Relaxed structures: amorphous SiO2/HfO2 with an oxide layer of 75% Ra and 25% Sc

Each slab has the added oxide between SiO2 below and HfO2 above. Learned potentials melted, quenched and relaxed it. DFT then relaxed only its middle, for up to 12 steps.

A slab (Hf24O105Ra6Sc2Si24), relaxed in r2SCAN:
161
Lattice="10.5 0 0 0 10.5 0 0 0 30" pbc="T T F"
O 4.816 9.271 5.427
O 5.303 1.534 5.553
O 7.318 10.379 5.638
O 2.946 6.941 5.65
O 1.127 8.597 5.741
O 5.71 4.229 5.854
Si 5.718 0.02 6.001
O 1.994 0.681 6.07
O 5.503 6.865 6.135
Si 4.252 7.87 6.143
O 0.053 6.23 6.217
Si 1.434 7.113 6.336
O 9.991 10.393 6.344
Si 5.011 2.874 6.435
O 3.381 3.003 6.401
O 7.854 5.862 6.353
O 0.699 2.908 6.511
O 8.59 2.023 6.628
Si 6.28 5.552 6.641
Si 1.025 9.971 6.569
Si 8.499 0.38 6.65
Si 2.096 2.129 6.826
Si 9.253 5.872 7.185
Si 9.8 2.844 7.358
O 5.594 0.103 7.624
O 3.852 8.416 7.61
O 9.397 4.352 7.724
O 5.571 2.79 7.98
O 1.685 7.072 7.955
O 1.512 9.627 8.1
O 8.112 10.235 8.093
O 6.005 5.307 8.242
O 2.183 1.842 8.431
O 9.069 6.907 8.449
Si 2.499 8.381 8.491
O 10.091 1.973 8.694
Si 6.66 10.375 8.806
Si 5.738 3.947 9.119
O 6.363 8.749 9.107
Si 1.005 1.911 9.546
O 4.378 4.174 9.93
Si 8.895 6.655 10.04
O 7.025 3.72 10.117
O 2.584 8.665 10.077
O 6.345 0.586 10.24
O 4.681 6.799 10.221
O 9.965 5.435 10.325
O 2.225 5.635 10.298
Si 6.024 7.725 10.297
O 1.056 3.282 10.408
O 7.276 6.659 10.401
O 1.257 0.618 10.489
Si 3.807 5.502 10.686
Si 0.897 4.841 10.836
O 3.838 0.209 11.006
O 9.366 7.871 10.989
Si 2.36 10.017 10.995
Si 5.37 10.405 11.404
O 5.711 8.809 11.526
Si 7.659 3.606 11.622
O 8.795 2.389 11.708
O 3.959 5.236 12.262
O 8.249 4.89 12.402
O 0.956 4.917 12.462
Si 8.975 8.103 12.544
O 1.921 9.566 12.472
O 6.416 3.062 12.553
O 9.112 9.685 12.833
O 5.568 0.573 12.891
Si 9.179 1.852 13.19
O 7.611 7.715 13.287
O 0.136 1.148 13.455
O 10.244 7.515 13.47
Si 6.316 1.846 13.628
Hf 2.69 4.671 13.731
Hf 0.464 9.503 13.828
O 7.837 1.196 13.88
Sc 9.762 5.288 13.871
O 2.699 2.72 14.212
O 9.433 3.151 14.187
Ra 6.194 5.705 14.324
Sc 7.754 9.331 14.741
Hf 0.832 2.597 14.865
O 5.752 2.394 14.996
O 0.97 4.638 14.997
O 3.611 5.737 14.977
O 1.64 9.312 15.411
O 9.538 9.951 15.448
O 8.775 5.595 15.521
Ra 3.846 0.455 15.664
O 6.375 10.173 15.882
O 7.337 7.841 16.138
O 0.674 1.539 16.412
Ra 1.925 6.537 16.814
Ra 7.925 2.33 16.862
Hf 0.383 9.966 16.995
Hf 8.583 6.604 17.277
O 10.193 8.043 17.383
Hf 6.507 9.096 17.662
O 7.195 5.124 18.027
O 2.282 10.396 18.009
O 4.637 8.984 18.243
O 10.015 5.44 18.382
O 6.927 0.383 18.474
O 9.882 0.188 18.55
O 3.146 5.166 18.648
O 7.626 7.803 18.712
Hf 3.223 9.711 19.54
O 0.752 2.788 19.622
O 5.998 2.933 19.638
O 2.424 7.93 19.684
O 8.674 2.716 19.916
Hf 6.716 4.762 19.863
Ra 3.283 2.731 20.001
Hf 10.118 4.375 19.983
Hf 6.758 1.182 20.25
Hf 10.193 1.203 20.185
Hf 3.092 6.173 20.235
Ra 9.825 8.156 20.154
O 4.881 0.264 20.593
O 1.448 0.112 20.712
O 4.97 5.422 20.722
O 8.453 0.157 20.846
O 1.354 5.294 20.795
O 8.434 5.303 20.775
O 3.183 1.485 22.421
O 6.679 1.481 22.423
O 10.184 1.48 22.427
O 3.185 6.735 22.429
O 6.681 6.731 22.432
O 10.18 6.731 22.432
O 3.178 4.208 22.624
O 6.679 4.207 22.623
O 10.184 4.204 22.623
O 3.179 9.459 22.627
O 6.682 9.454 22.622
O 10.18 9.455 22.619
Hf 1.429 0.071 22.908
Hf 4.932 0.069 22.91
Hf 8.43 0.07 22.909
Hf 1.431 5.319 22.916
Hf 4.93 5.321 22.917
Hf 8.433 5.321 22.914
Hf 3.18 2.732 24.009
Hf 6.679 2.733 24.007
Hf 10.181 2.734 24.01
Hf 3.18 7.985 24.013
Hf 6.682 7.983 24.014
Hf 10.181 7.987 24.011
O 1.438 1.439 24.382
O 4.932 1.439 24.381
O 8.424 1.442 24.379
O 1.429 3.879 24.442
O 4.926 3.879 24.437
O 8.432 3.881 24.434
O 1.437 6.691 24.385
O 4.931 6.688 24.391
O 8.433 6.691 24.387
O 1.426 9.132 24.436
O 4.932 9.128 24.435
O 8.432 9.132 24.435

A slab (Hf24O105Ra6Sc2Si24), relaxed in r2SCAN:
161
Lattice="10.5 0 0 0 10.5 0 0 0 29" pbc="T T F"
O 3.835 1.949 5.026
O 5.42 7.312 5.025
O 4.566 9.791 5.108
O 7.179 9.641 5.186
O 4.214 4.76 5.273
O 2.009 0.063 5.46
O 0.617 8.298 5.517
O 9.753 10.49 5.518
O 2.869 7.014 5.564
Si 5.799 8.831 5.591
Si 3.579 0.453 5.669
O 0.619 5.64 5.652
Si 4.319 6.324 5.768
O 7.817 1.751 5.875
Si 3.627 3.347 5.872
Si 8.202 0.136 5.998
O 2.006 3.444 6.05
Si 0.658 9.84 6.014
Si 1.352 7.005 6.112
O 9.778 3.491 6.16
Si 0.667 4.243 6.482
Si 8.435 2.931 6.86
O 3.978 0.544 7.247
O 5.976 8.555 7.184
O 4.425 3.103 7.268
O 7.401 4.099 7.383
O 4.625 6.351 7.371
O 0.725 9.852 7.623
O 8.092 10.269 7.593
O 1.272 7.04 7.746
Si 4.677 1.736 8.106
O 0.771 4.534 8.081
O 8.822 2.155 8.227
Si 5.634 7.336 8.197
O 6.238 1.427 8.43
Si 7.788 0.97 8.641
O 6.863 6.361 8.647
Si 7.172 4.747 8.905
Si 1.347 5.852 8.871
Si 0.846 9.766 9.2
O 3.781 1.866 9.434
O 4.909 8.213 9.393
O 2.295 9.068 9.421
O 2.868 5.862 9.457
O 0.864 0.816 9.647
O 6.039 3.906 9.764
O 8.559 4.629 9.768
O 10.263 8.951 10.05
O 8.033 0.732 10.213
O 0.367 5.902 10.153
Si 3.633 8.809 10.203
O 0.406 3.305 10.438
Si 9.958 4.625 10.65
Si 3.77 6.005 10.815
Si 0.803 1.83 10.888
O 4.025 10.242 10.942
Si 3.818 1.44 10.978
O 5.387 5.941 10.988
O 8.433 7.254 11.032
Si 5.31 4.004 11.328
O 3.395 7.587 11.309
Si 9.565 8.311 11.427
O 3.635 4.518 11.544
O 2.298 1.681 11.596
O 4.994 2.329 11.682
Si 8.577 0.714 11.76
O 10.138 1.277 11.906
O 8.653 9.611 12.052
O 9.527 4.681 12.188
Sc 7.776 5.695 12.21
Ra 6.114 8.566 12.283
O 6.355 4.18 12.546
O 0.081 8.065 12.631
O 7.648 1.333 12.879
Ra 2.103 9.795 13.285
O 7.535 6.87 13.612
O 4.788 0.006 13.672
Sc 5.812 1.615 13.93
O 4.187 2.645 14.581
O 3.653 8.171 14.613
Ra 4.963 5.51 14.786
Ra 9.538 3.314 14.927
Ra 8.676 8.908 14.862
O 1.894 1.172 15.198
O 1.85 3.842 15.324
Si 2.794 2.531 15.362
O 6.485 0.533 15.513
Hf 4.805 9.519 15.518
O 7.21 4.299 15.615
O 6.198 8.07 15.582
Ra 1.679 7.551 16.411
O 3.168 9.834 16.827
O 3.063 2.432 17.038
O 0.254 9.794 17.042
O 0.196 5.426 17.091
O 3.05 5.568 17.104
O 8.247 2.296 17.191
O 0.45 2.398 17.309
O 5.609 5.857 17.344
Hf 1.682 0.705 17.416
O 5.716 2.464 17.434
Hf 1.708 4.135 17.541
Hf 6.955 4.155 17.529
Hf 6.652 7.656 17.532
O 5.559 9.542 17.501
Hf 6.902 0.761 17.642
O 8.098 9.176 17.566
O 8.141 6.365 17.711
O 3.157 7.707 18.741
Hf 9.539 2.388 18.811
Hf 9.686 5.779 18.803
Hf 4.175 5.868 18.805
Hf 9.675 9.553 18.789
Hf 4.304 2.452 18.883
Hf 4.107 9.451 18.885
O 3.037 0.718 18.987
O 8.435 4.119 18.956
O 8.386 0.68 19.089
O 3.063 4.082 19.11
O 0.439 0.655 19.249
O 10.48 7.679 19.174
O 5.622 0.737 19.324
O 0.445 4.128 19.306
O 5.596 4.187 19.312
O 5.668 7.673 19.312
O 4.45 2.428 20.959
O 9.705 2.412 20.96
O 4.453 5.918 20.959
O 9.709 5.915 20.961
O 4.452 9.416 20.952
O 9.702 9.421 20.955
O 6.984 5.916 21.148
O 1.729 9.421 21.147
O 1.729 2.422 21.158
O 6.979 2.422 21.154
O 1.732 5.919 21.155
O 6.976 9.417 21.158
Hf 0.614 0.67 21.441
Hf 5.866 0.67 21.44
Hf 0.616 4.17 21.446
Hf 5.863 4.17 21.444
Hf 0.616 7.67 21.439
Hf 5.865 7.665 21.44
Hf 3.2 2.421 22.545
Hf 8.45 2.417 22.542
Hf 3.201 5.92 22.544
Hf 8.449 5.916 22.542
Hf 3.2 9.419 22.535
Hf 8.452 9.417 22.54
O 4.492 0.671 22.907
O 9.743 0.665 22.914
O 4.494 4.173 22.919
O 9.743 4.165 22.916
O 4.494 7.67 22.911
O 9.743 7.672 22.908
O 2.053 0.668 22.966
O 7.303 0.671 22.968
O 2.052 4.173 22.976
O 7.302 4.17 22.97
O 2.053 7.674 22.965
O 7.303 7.663 22.968

A slab (Hf24O105Ra6Sc2Si24), relaxed in r2SCAN:
161
Lattice="10.5 0 0 0 10.5 0 0 0 30" pbc="T T F"
O 3.696 0.195 5.36
O 1.957 2.213 5.398
O 0.95 10.071 5.447
O 6.264 9.827 5.561
O 7.103 7.134 5.734
O 8.821 9.131 5.743
Si 2.177 0.62 5.821
O 6.562 4.452 5.828
O 9.173 5.46 5.824
O 1.336 4.87 5.914
O 0.394 7.495 6.075
Si 5.102 0.3 6.217
O 3.919 3.954 6.173
Si 7.304 8.705 6.189
Si 10.387 9.056 6.231
O 5.554 1.892 6.337
Si 2.313 3.588 6.264
Si 7.601 5.665 6.271
Si 0.138 5.901 6.425
Si 5.445 3.518 6.631
O 2.238 0.575 7.429
O 4.855 10.169 7.701
O 2.057 3.175 7.812
O 6.982 8.707 7.802
O 10.259 9.547 7.774
O 7.612 5.646 7.893
O 0.058 5.784 8.04
O 5.776 3.847 8.221
O 2.981 5.589 8.402
Si 1.889 1.726 8.496
O 4.657 7.613 8.606
Si 5.565 8.991 8.567
O 0.335 1.472 8.893
Si 6.919 4.729 9.025
Si 1.427 5.67 9.019
Si 10.296 10.442 9.103
Si 3.511 6.826 9.381
O 8.789 0.26 9.749
O 2.879 1.448 9.741
O 1.854 7.153 9.684
O 7.97 3.942 9.922
O 6.049 5.686 10.002
O 5.679 9.48 10.072
O 1.462 4.536 10.222
O 0.555 9.63 10.272
O 4.065 6.725 10.889
Si 8.454 0.719 11.289
Si 3.067 1.115 11.316
Si 5.226 5.478 11.416
O 4.637 0.825 11.621
Si 7.724 3.757 11.55
Si 2.263 4.054 11.592
Si 5.687 10.046 11.567
O 7.854 2.144 11.659
O 3.792 4.578 11.758
O 6.143 4.106 11.893
Si 0.558 9.986 11.895
O 7.251 10.276 11.909
O 2.437 2.465 11.994
O 2.154 10.46 11.982
O 9.884 0.614 12.077
O 8.686 4.545 12.492
O 5.069 8.995 12.623
O 5.771 6.416 12.748
Ra 2.033 7.028 12.665
O 1.314 4.507 12.795
O 0.328 8.806 12.907
Si 5.308 7.721 13.614
Hf 1.286 2.915 14.242
O 3.992 7.37 14.419
Ra 5.228 4.128 14.574
Ra 8.995 5.864 14.61
O 1.147 1.021 14.701
O 6.503 8.193 14.689
O 2.799 3.576 15.212
O 10.441 3.595 15.444
Ra 2.433 9.402 15.59
O 5.056 10.217 15.841
O 0.671 6.818 16.127
Si 6.119 8.99 16.064
O 7.268 2.199 16.309
O 7.125 5.122 16.336
Ra 9.716 1.083 16.537
O 7.303 9.885 16.869
Hf 5.875 1.136 17.121
O 8.832 7.692 17.123
Si 10.419 7.574 17.317
O 5.801 7.995 17.296
O 5.088 2.932 17.359
Ra 1.595 4.534 17.362
Hf 7.244 3.813 17.662
O 0.61 9.015 17.666
O 3.278 8.56 17.934
O 9.181 3.673 18.285
Hf 7.627 8.496 18.511
O 0.181 6.842 18.8
O 3.658 1.044 18.9
O 6.648 1.494 18.96
O 10.231 1.362 19.128
O 3.092 6.402 19.097
O 6.731 6.887 19.21
Hf 4.723 7.822 19.151
Hf 1.838 8.174 19.239
Sc 4.798 2.717 19.411
O 6.27 4.215 19.452
O 6.021 9.425 19.573
O 8.524 9.686 19.943
Hf 9.874 3.145 20.062
O 3.403 3.679 20.249
O 0.857 4.481 20.279
O 3.572 8.964 20.397
O 1.244 9.693 20.373
Hf 3.007 0.407 20.622
Hf 6.792 0.432 20.624
Hf 10.132 0.224 20.697
Hf 6.856 5.638 20.73
Sc 10.094 6.082 20.736
O 8.624 4.527 20.778
Hf 2.874 5.413 20.788
O 4.859 6.496 21.063
O 4.976 1.389 21.164
O 1.262 1.633 21.215
O 8.502 1.636 21.18
O 1.426 6.969 21.174
O 8.378 7.009 21.227
O 3.139 0.412 22.836
O 6.644 0.412 22.836
O 10.143 0.411 22.837
O 3.147 5.663 22.836
O 6.649 5.662 22.833
O 10.144 5.661 22.835
O 3.148 2.939 23.036
O 6.65 2.941 23.033
O 10.147 2.94 23.034
O 3.147 8.191 23.03
O 6.646 8.19 23.028
O 10.147 8.189 23.03
Hf 1.396 1.828 23.322
Hf 4.899 1.829 23.32
Hf 8.397 1.827 23.322
Hf 1.397 7.079 23.317
Hf 4.896 7.078 23.316
Hf 8.396 7.078 23.315
Hf 3.148 4.414 24.422
Hf 6.65 4.417 24.42
Hf 10.147 4.414 24.422
Hf 3.146 9.665 24.421
Hf 6.645 9.662 24.419
Hf 10.145 9.664 24.421
O 1.394 0.459 24.794
O 4.894 0.46 24.792
O 8.395 0.461 24.797
O 1.396 3.268 24.85
O 4.901 3.27 24.847
O 8.398 3.271 24.847
O 1.398 5.709 24.791
O 4.899 5.71 24.79
O 8.397 5.713 24.793
O 1.396 8.519 24.843
O 4.897 8.518 24.843
O 8.394 8.519 24.84

A slab (Hf24O105Ra6Sc2Si24), relaxed in r2SCAN:
161
Lattice="10.5 0 0 0 10.5 0 0 0 30" pbc="T T F"
O 8.274 3.358 5.284
O 6.327 1.685 5.365
O 5.627 4.313 5.599
O 10.084 5.055 5.693
O 4.597 10.316 5.725
O 1.891 0.118 5.824
Si 6.782 3.162 5.856
O 0.167 2.249 5.998
Si 9.652 3.538 6.14
O 1.067 7.062 6.146
O 9.786 10.264 6.125
O 9.02 7.674 6.165
O 7.184 9.766 6.227
Si 5.993 0.391 6.293
O 3.303 5.57 6.44
O 3.271 8.268 6.365
Si 3.222 9.884 6.445
Si 0.534 0.724 6.527
Si 10.114 6.482 6.503
Si 8.67 9.215 6.656
Si 4.653 4.762 6.865
Si 2.508 6.942 6.857
O 6.888 3.154 7.484
O 4.352 3.371 7.701
O 9.363 3.619 7.723
O 5.704 0.952 7.817
O 5.41 5.811 7.831
O 3.261 10.345 7.997
O 9.987 6.098 8.095
O 0.81 0.624 8.157
Si 5.638 2.513 8.29
O 8.748 9.251 8.277
O 2.224 7.022 8.45
Si 9.175 4.836 8.762
O 6.569 7.898 8.775
Si 2.168 0.381 9.047
O 7.698 5.417 9.026
Si 6.348 6.304 9.031
Si 7.883 8.599 9.466
O 5.962 2.797 9.823
O 1.724 9.439 9.784
Si 1.976 7.831 9.854
O 2.805 1.347 10.179
O 9.795 4.911 10.266
O 8.736 7.511 10.285
O 5.55 6.067 10.418
O 7.434 9.759 10.486
O 0.772 7.111 10.684
O 3.33 7.585 10.655
Si 9.817 6.454 10.894
Si 6.219 2.665 11.408
Si 4.497 6.817 11.432
O 7.48 1.58 11.642
Si 3.46 1.245 11.703
O 4.781 2.153 11.928
Si 7.643 10.475 11.901
O 5.427 8.057 12.019
O 3.931 10.237 12.03
O 6.876 3.832 12.273
O 9.301 6.264 12.416
O 4.05 5.93 12.649
O 9.088 10.219 12.556
O 2.369 1.813 12.733
Si 5.031 9.375 12.889
O 6.488 10.141 12.971
Sc 8.37 2.852 13.384
O 10.42 2.621 13.475
O 0.051 8.227 13.611
Si 1.19 1.668 13.818
Ra 6.485 5.975 13.84
O 0.812 0.099 13.923
Si 9.767 6.801 13.899
Si 9.933 9.713 13.88
O 0.375 5.763 14.421
O 4.633 9.071 14.383
O 8.716 4.236 14.743
Ra 2.673 7.14 14.79
O 7.357 2.042 14.882
O 8.585 7.095 14.904
O 9.131 9.919 15.231
O 1.56 2.216 15.31
Hf 0.327 3.949 15.4
Ra 6.604 10.042 16.076
Hf 7.618 3.389 16.304
O 6.291 4.838 16.274
O 1.673 4.767 16.428
O 4.206 7.346 16.923
O 1.612 8.345 17.002
Ra 0.369 0.243 17.08
O 9.663 3.343 17.087
Ra 9.922 6.921 17.501
Sc 5.578 6.188 17.625
O 6.694 2.32 17.733
O 7.043 7.51 17.835
Ra 3.033 3.238 18.135
Hf 3.055 8.351 18.397
O 2.07 10.082 18.928
O 4.891 9.748 18.994
O 8.014 9.81 19.042
O 5.248 4.55 19.061
O 8.266 4.68 19.093
O 1.021 4.765 19.074
Hf 10.05 3.441 19.23
O 0.756 1.893 19.329
O 4.732 7.17 19.435
Hf 6.79 3.161 19.538
Hf 6.469 8.5 19.477
O 2.08 7.264 19.684
O 8.612 2.183 19.947
O 9.926 6.896 20.384
O 3.254 1.676 20.459
Hf 1.563 0.454 20.606
O 6.263 1.614 20.607
Hf 8.255 0.369 20.699
Hf 4.962 5.685 20.75
Hf 1.244 5.87 20.703
Hf 4.676 0.367 20.752
Hf 8.412 5.79 20.838
O 6.808 6.965 20.785
O 3.122 4.917 21.148
O 10.122 10.198 21.127
O 10.049 4.376 21.209
O 6.608 4.424 21.268
O 3.099 9.681 21.322
O 6.574 9.66 21.257
O 1.348 0.44 22.887
O 4.849 0.444 22.889
O 8.34 0.444 22.888
O 1.349 5.691 22.892
O 4.85 5.695 22.893
O 8.341 5.696 22.894
O 1.352 3.165 23.082
O 4.853 3.167 23.088
O 8.351 3.168 23.086
O 1.351 8.414 23.084
O 4.851 8.416 23.089
O 8.35 8.417 23.086
Hf 3.102 4.28 23.374
Hf 6.601 4.285 23.377
Hf 10.102 4.28 23.374
Hf 3.103 9.529 23.371
Hf 6.601 9.534 23.374
Hf 10.102 9.528 23.37
Hf 1.352 1.693 24.47
Hf 4.852 1.694 24.474
Hf 8.35 1.695 24.472
Hf 1.351 6.943 24.474
Hf 4.852 6.944 24.478
Hf 8.35 6.946 24.477
O 3.1 0.398 24.842
O 6.599 0.4 24.85
O 10.099 0.399 24.84
O 3.101 5.649 24.847
O 10.1 5.65 24.845
O 3.101 2.839 24.9
O 6.602 2.842 24.9
O 10.103 2.84 24.899
O 6.599 5.651 24.855
O 3.101 8.091 24.901
O 6.603 8.093 24.902
O 10.102 8.091 24.9

A slab (Hf24O105Ra6Sc2Si24), relaxed in r2SCAN:
161
Lattice="10.5 0 0 0 10.5 0 0 0 30" pbc="T T F"
O 10.432 10.447 5.141
O 2.629 0.649 5.242
O 0.204 5.222 5.239
O 7.85 9.579 5.264
O 0.784 2.546 5.419
O 2.8 4.302 5.358
O 8.093 5.905 5.43
O 5.471 4.987 5.47
O 6.049 7.687 5.623
O 9.876 7.841 5.592
O 5.212 10.276 5.638
Si 1.084 0.961 5.722
Si 1.238 4.073 5.82
Si 9.383 9.387 5.834
Si 6.55 6.152 5.937
Si 9.622 6.257 5.939
O 4.524 2.376 5.954
Si 6.425 9.243 6.022
Si 4.026 0.804 6.11
Si 4.257 4.004 6.053
O 1.032 0.646 7.31
O 1.184 4.244 7.432
O 9.28 9.691 7.439
O 6.723 6.075 7.531
O 3.598 0.367 7.643
O 4.113 4.438 7.611
O 9.85 6.064 7.558
O 6.734 9.429 7.624
Si 2.177 0.593 8.432
Si 8.024 10.09 8.387
O 7.815 1.216 8.478
Si 0.467 5.274 8.452
O 5.628 2.714 8.757
O 1.424 6.581 8.795
O 1.772 9.54 9.045
Si 4.71 4.035 9.059
Si 6.373 6.49 9.063
O 2.24 1.904 9.333
Si 7.058 2.27 9.447
O 5.279 7.664 9.47
Si 1.427 8.028 9.593
O 7.985 3.611 9.686
O 10.468 4.442 9.738
O 5.682 5.174 9.696
O 7.853 6.87 9.652
O 8.239 9.452 9.857
O 3.561 3.788 10.135
O 10.392 8 10.249
Si 8.768 8.008 10.363
O 2.696 7.745 10.583
Si 9.238 3.952 10.665
Si 4.28 8.045 10.714
Si 2.913 2.39 10.799
O 7.111 1.488 10.884
O 4.426 9.621 11.073
O 2.155 0.816 11.435
O 4.332 1.713 11.394
O 9.471 2.569 11.541
O 9.055 5.15 11.743
Si 3.631 0.295 11.898
O 4.77 7.188 12.012
O 8.395 7.756 11.957
Si 8.21 1.619 12.089
O 2.214 3.288 12.112
O 8.74 0.239 12.747
Si 8.441 6.246 12.767
O 4.492 4.662 13.096
O 2.534 5.947 13.068
O 7.409 2.426 13.245
Si 2.84 4.32 13.181
Si 4.178 6.355 13.248
O 7.031 5.699 13.306
O 3.619 0.047 13.467
Ra 0.937 1.202 13.701
Sc 9.327 8.899 13.737
Sc 6.296 3.858 13.932
O 9.344 6.764 13.999
O 0.606 9.176 14.098
Ra 6.034 0.068 14.187
O 2.471 3.846 14.678
O 4.462 6.932 14.685
O 5.076 2.636 15.204
Ra 1.531 7.308 15.495
O 8.552 9.204 15.594
O 7.192 4.085 15.7
Ra 7.014 6.794 15.91
O 7.839 1.37 16.216
O 1.46 1.961 16.318
Hf 3.217 2.807 16.317
Ra 9.774 3.593 16.678
O 6.128 9.302 16.716
Hf 6.388 2.685 16.864
O 9.596 6.242 16.942
O 3.953 0.982 16.962
Hf 7.962 10.168 17.222
O 4.644 3.62 17.652
O 2.853 8.812 17.734
Hf 4.625 9.851 17.867
O 2.184 3.955 18.243
O 6.507 0.84 18.3
O 7.49 3.65 18.304
Ra 1.674 0.646 18.581
O 7.747 7.861 18.595
O 9.412 0.124 18.679
Hf 9.494 6.731 18.752
O 0.725 7.569 18.921
O 4.714 8.002 19.194
O 9.848 4.869 19.36
Hf 3.997 4.136 19.47
Hf 2.61 7.827 19.517
O 5.63 5.446 19.588
O 4.444 0.096 19.734
O 0.032 2.344 19.845
Hf 6.363 7.287 19.923
Hf 1.031 4.054 19.951
Hf 6.058 0.997 20.234
O 5.473 2.905 20.178
Hf 7.249 4.066 20.171
O 2.635 5.765 20.276
Hf 9.398 0.886 20.493
O 2.692 2.793 20.489
O 2.183 9.347 20.622
O 7.67 9.997 20.629
O 7.948 6.025 20.659
O 7.944 2.184 20.766
O 6.196 7.826 21.911
O 0.688 0.748 22.065
O 1 4.306 22.078
O 6.254 4.49 22.142
O 6.302 0.806 22.308
O 3.567 4.31 22.311
O 1.006 7.607 22.255
O 3.49 7.772 22.251
O 3.507 0.654 22.397
Hf 2.667 2.518 22.538
Hf 7.494 9.467 22.544
O 8.762 4.011 22.6
Hf 2.46 5.972 22.557
Hf 2.378 9.469 22.621
Hf 7.703 5.837 22.728
O 8.738 7.863 22.771
O 8.813 0.378 23.196
Hf 7.614 2.316 23.686
Hf 4.977 7.745 23.666
Hf 10.341 4.196 23.784
Hf 5.096 4.446 23.82
Hf 10.399 7.538 23.822
Hf 5.029 0.559 23.918
Hf 0.074 0.859 23.917
O 4.253 2.523 23.989
O 1.337 2.522 24.064
O 1.147 5.948 24.126
O 6.325 6.275 24.102
O 6.272 9.282 24.114
O 9.207 5.888 24.245
O 3.833 6.063 24.155
O 3.722 9.405 24.227
O 0.745 9.433 24.27
O 9.424 2.468 24.626
O 6.785 3.801 24.606
O 6.554 1.249 24.926

A slab (Hf24O105Ra6Sc2Si24), relaxed in r2SCAN:
161
Lattice="10.5 0 0 0 10.5 0 0 0 30" pbc="T T F"
O 8.019 7.15 5.346
O 6.321 9.27 5.451
O 5.318 6.712 5.598
O 4.869 4.063 5.739
O 8.17 0.663 5.801
Si 6.573 7.713 5.924
O 5.598 1.404 5.973
O 0.346 6.641 5.993
Si 6.651 0.181 6.238
O 3.066 2.214 6.151
O 2.818 5.676 6.244
Si 4.449 5.534 6.338
O 0.367 1.914 6.389
Si 9.285 6.987 6.384
Si 4.62 2.615 6.471
O 8.524 3.012 6.57
Si 9.27 1.555 6.666
O 1.88 10.378 6.716
Si 1.857 1.486 6.948
Si 1.638 6.504 6.995
O 9.398 8.479 7.037
O 8.886 5.684 7.267
O 2.342 7.92 7.315
O 6.735 7.722 7.544
Si 8.494 4.187 7.683
O 6.513 10.289 7.836
O 4.791 5.529 7.934
Si 1.972 9.331 7.95
O 9.37 0.597 7.989
O 4.869 2.918 8.072
Si 9.541 9.507 8.293
O 7.057 4.287 8.383
O 2.27 1.735 8.536
O 1.124 5.967 8.461
O 9.59 3.572 8.711
Si 5.484 4.293 8.728
Si 6.81 8.898 8.653
O 0.569 9.319 8.786
O 3.149 9.835 8.942
O 8.323 9.062 9.282
Si 2.718 0.756 9.734
O 5.786 8.462 9.806
O 2.596 4.296 10.014
Si 1.59 5.587 9.963
O 5.142 4.092 10.289
Si 9.807 3.782 10.354
O 3.75 1.768 10.518
O 0.208 5.106 10.645
O 2.228 6.932 10.627
Si 3.743 3.405 10.747
O 1.543 0.392 10.782
O 6.925 6.186 10.791
O 0.111 2.542 11.018
O 8.383 3.968 11.133
Si 6.06 7.513 11.092
O 4.631 7.089 11.768
Si 0.629 1.231 11.855
Si 7.716 5.27 11.954
Si 3.023 7.349 12.001
O 6.928 8.411 12.112
O 3.61 3.582 12.348
O 9.985 0.522 12.661
O 8.806 6.084 12.738
O 2.743 8.785 12.659
O 1.871 1.625 12.958
O 6.583 4.711 12.997
O 2.501 6.181 13.001
O 5.418 10.345 13.131
Ra 7.574 1.807 13.549
Si 2.821 2.826 13.536
Si 6.434 9.117 13.498
Ra 9.895 8.083 13.681
Sc 3.537 10.395 13.653
O 7.724 9.7 14.238
O 1.915 3.934 14.311
Sc 5.659 5.974 14.255
O 5.706 7.955 14.373
O 3.859 2.018 14.456
Si 2.299 5.554 14.469
O 3.803 5.513 15.139
O 1.221 6.278 15.352
O 3.624 10.14 15.572
O 6.415 1.25 16.072
O 6.247 5.618 16.069
O 8.888 7.222 16.118
Hf 4.367 1.353 16.45
O 8.278 3.649 16.598
Ra 6.859 9.109 16.789
Ra 0.598 3.759 16.975
O 5.196 3.255 17.111
Hf 8.067 5.805 17.066
Ra 2.238 8.215 17.07
Hf 4.468 5.189 17.157
O 2.742 2.141 17.318
Hf 7.111 2.449 17.546
O 4.624 7.267 17.668
O 2.592 5.448 18.027
O 4.857 0.472 18.308
O 8.338 0.928 18.292
O 7.208 6.908 18.42
O 9.401 5.254 18.563
O 1.872 10.472 18.848
O 5.352 5.155 18.927
Hf 2.778 1.812 19.289
Hf 5.369 7.174 19.482
O 7.229 3.241 19.558
O 1.77 3.468 19.604
O 1.413 7.566 19.698
O 6.481 8.837 19.752
O 4.515 2.491 20.015
Hf 1.945 5.459 19.989
O 3.955 8.612 20.081
Hf 8.885 1.084 20.183
O 9.788 2.758 20.213
Ra 9.048 7.926 20.182
Hf 5.27 10.335 20.188
Hf 8.889 4.468 20.322
Hf 2.019 9.339 20.428
Hf 5.553 4.026 20.493
O 3.761 5.633 20.843
O 10.47 10.471 20.792
O 3.385 0.426 20.929
O 7.04 0.658 20.928
O 0.039 5.579 20.934
O 7.118 5.563 20.933
O 1.833 4.303 22.56
O 5.328 4.304 22.563
O 8.838 4.307 22.562
O 1.828 9.554 22.555
O 5.338 9.555 22.556
O 8.833 9.556 22.555
O 1.837 1.582 22.743
O 5.331 1.583 22.748
O 8.834 1.582 22.749
O 1.834 6.828 22.753
O 5.333 6.83 22.75
O 8.831 6.831 22.751
Hf 0.085 0.463 23.035
Hf 3.583 0.465 23.034
Hf 7.083 0.465 23.037
Hf 0.082 5.712 23.045
Hf 3.583 5.712 23.045
Hf 7.082 5.715 23.042
Hf 1.835 3.047 24.141
Hf 5.332 3.047 24.143
Hf 8.836 3.048 24.142
Hf 1.833 8.298 24.14
Hf 5.334 8.299 24.139
Hf 8.833 8.302 24.14
O 0.087 4.34 24.52
O 3.579 4.338 24.519
O 7.083 4.341 24.513
O 0.082 9.592 24.51
O 3.581 9.589 24.502
O 7.085 9.594 24.511
O 0.087 1.898 24.562
O 3.583 1.895 24.569
O 7.083 1.901 24.564
O 3.585 7.148 24.571
O 0.081 7.15 24.568
O 7.081 7.151 24.569
